Relaxed structures from a DFT study of Mn on In's site in In2O3 (Ia-3); on the In site with 6 O at a mean 2.19 Å

They can include metastable forms, forms that only their symmetry keeps from distorting, and reference structures, such as a clean host or a free molecule. Many lattices were held, and may come from another functional. Learned potentials proposed many of the starting structures, and made any amorphous part.

A supercell with the defect (63 In, 1 Mn and 96 O atoms, net moment 4 μB), relaxed in HSE06:
160
Lattice="0 -10.157 -10.157 0 -10.157 10.157 -10.157 0 10.157" pbc="T T T"
In -2.155 -10.199 -7.635
O -0.886 -11.669 -6.496
O -1.415 -8.856 -6.054
In -2.534 -12.371 -5.092
In -5.07 -10.16 -5.08
In -0.003 -5.083 -5.081
O -1.426 -13.894 -4.104
O -3.653 -8.817 -4.115
O -4.106 -11.585 -3.735
O -1.342 -11.134 -3.706
O -0.972 -6.506 -3.742
In 0 -12.696 -2.89
In -2.88 -10.165 -2.55
In -2.201 -15.242 -2.53
In -2.199 -5.08 -2.542
In 0 -17.78 -2.191
In -5.093 -12.69 -2.181
In 0 -7.612 -2.191
O -3.748 -14.266 -1.414
O -6.424 -11.126 -1.414
O -1.341 -9.201 -1.43
O -4.105 -8.741 -1.354
O -0.975 -3.661 -1.358
O -0.974 -13.814 -1.349
O -1.423 -16.586 -0.963
O -3.652 -11.504 -0.975
O -1.429 -6.431 -0.979
In -5.089 -15.23 0.01
In 0 -15.236 0
In -2.542 -13.043 0.002
In -7.648 -12.332 0.037
In -10.12 -10.178 0.024
In -5.073 -10.158 -0.003
In 0.001 -10.156 0
In -2.543 -7.967 -0.007
In -0.037 -5.057 0.024
In -2.508 -2.903 0.037
O -3.667 -16.591 0.972
O -1.418 -11.503 0.969
O -6.482 -8.801 0.964
O -3.674 -6.435 0.964
O -1.27 -1.459 1.059
O -0.964 -18.918 1.346
O -6.024 -11.578 1.347
O -0.966 -8.73 1.34
O -4.132 -3.658 1.348
O -1.347 -14.27 1.422
O -4.106 -13.82 1.352
O -8.771 -11.081 1.423
O -3.726 -9.193 1.419
O -6.431 -6.042 1.419
O -1.385 -4.154 1.424
In 0 -12.696 2.193
In -5.078 -7.618 2.192
In -2.887 -15.241 2.541
In -2.19 -10.155 2.54
In -7.26 -10.147 2.537
In -2.897 -5.088 2.537
In -5.077 -12.69 2.888
In -10.151 -7.631 2.882
In -0.006 -7.605 2.882
In -5.081 -2.546 2.888
O -4.114 -16.654 3.735
O -1.349 -16.228 3.652
O -6.462 -14.249 3.659
O -9.27 -13.724 3.663
O -0.966 -11.575 3.732
O -3.727 -11.124 3.67
O -8.804 -9.179 3.67
O -6.044 -8.732 3.74
O -4.113 -6.503 3.74
O -1.353 -6.057 3.67
O -6.431 -4.111 3.67
O -3.694 -0.986 3.659
O -3.671 -13.89 4.11
O -6.488 -11.491 4.116
O -1.419 -8.812 4.107
O -8.739 -6.423 4.107
O -3.669 -3.744 4.116
In -2.537 -17.445 5.071
In -5.089 -15.231 5.076
In -7.622 -13.022 5.065
In -2.538 -12.349 5.081
In -10.132 -10.171 5.061
In -5.071 -10.153 5.089
In -7.616 -7.959 5.086
In -2.542 -7.277 5.086
In -5.086 -5.083 5.09
In -0.025 -5.064 5.062
In -7.619 -2.886 5.081
O -6.503 -16.575 6.042
O -1.424 -13.895 6.039
O -8.731 -11.498 6.053
O -3.651 -8.815 6.062
O -6.505 -6.421 6.062
O -6.05 -13.807 6.422
O -4.1 -11.577 6.442
O -9.183 -8.739 6.43
O -0.973 -6.497 6.43
O -6.056 -3.659 6.443
O -6.42 -19.34 6.492
O -3.737 -16.21 6.492
O -8.815 -14.258 6.452
O -1.339 -11.126 6.496
O -6.417 -9.184 6.507
O -3.739 -6.051 6.507
O -8.817 -4.109 6.496
In -5.078 -17.775 7.27
In 0 -12.696 7.27
In -5.078 -7.617 7.285
In -7.277 -15.227 7.606
In -7.956 -10.151 7.626
In -2.871 -10.164 7.632
In -7.285 -5.072 7.632
In -5.064 -12.701 7.976
O -8.817 -16.191 8.727
O -3.733 -14.266 8.743
O -6.409 -11.126 8.743
O -6.053 -16.651 8.803
O -9.184 -11.578 8.808
O -1.332 -9.206 8.759
O -4.103 -8.741 8.82
O -6.054 -6.494 8.82
O -8.825 -6.029 8.759
O -9.182 -1.417 8.799
O -8.729 -18.961 9.178
O -6.506 -13.889 9.182
O -3.618 -11.505 9.227
O -8.734 -8.806 9.195
O -6.539 -3.73 9.227
In -7.614 -17.426 10.151
In -5.082 -15.234 10.155
In -7.614 -12.35 10.16
In -5.067 -10.162 10.168
In -2.533 -7.975 10.165
In -7.624 -7.261 10.165
O -8.739 -13.889 11.127
O -6.49 -8.802 11.129
O -8.887 -3.618 11.218
O -9.191 -16.662 11.497
O -6.051 -11.572 11.508
O -9.193 -6.474 11.503
O -8.81 -11.123 11.578
O -3.715 -9.21 11.586
O -6.442 -6.026 11.586
In -5.078 -7.618 12.35
Mn -10.155 -2.539 12.445
In -7.966 -15.237 12.696
In -7.27 -10.151 12.697
In -8.001 -5.036 12.679
O -8.808 -9.164 13.809
O -9.191 -13.817 13.89
O -6.043 -8.738 13.892
O -6.487 -11.502 14.266
O -8.743 -6.38 14.259
In -10.153 -10.151 15.231
In -7.621 -7.948 15.229
O -8.732 -11.497 16.196
O -9.185 -8.73 16.572
In -7.958 -10.155 17.771
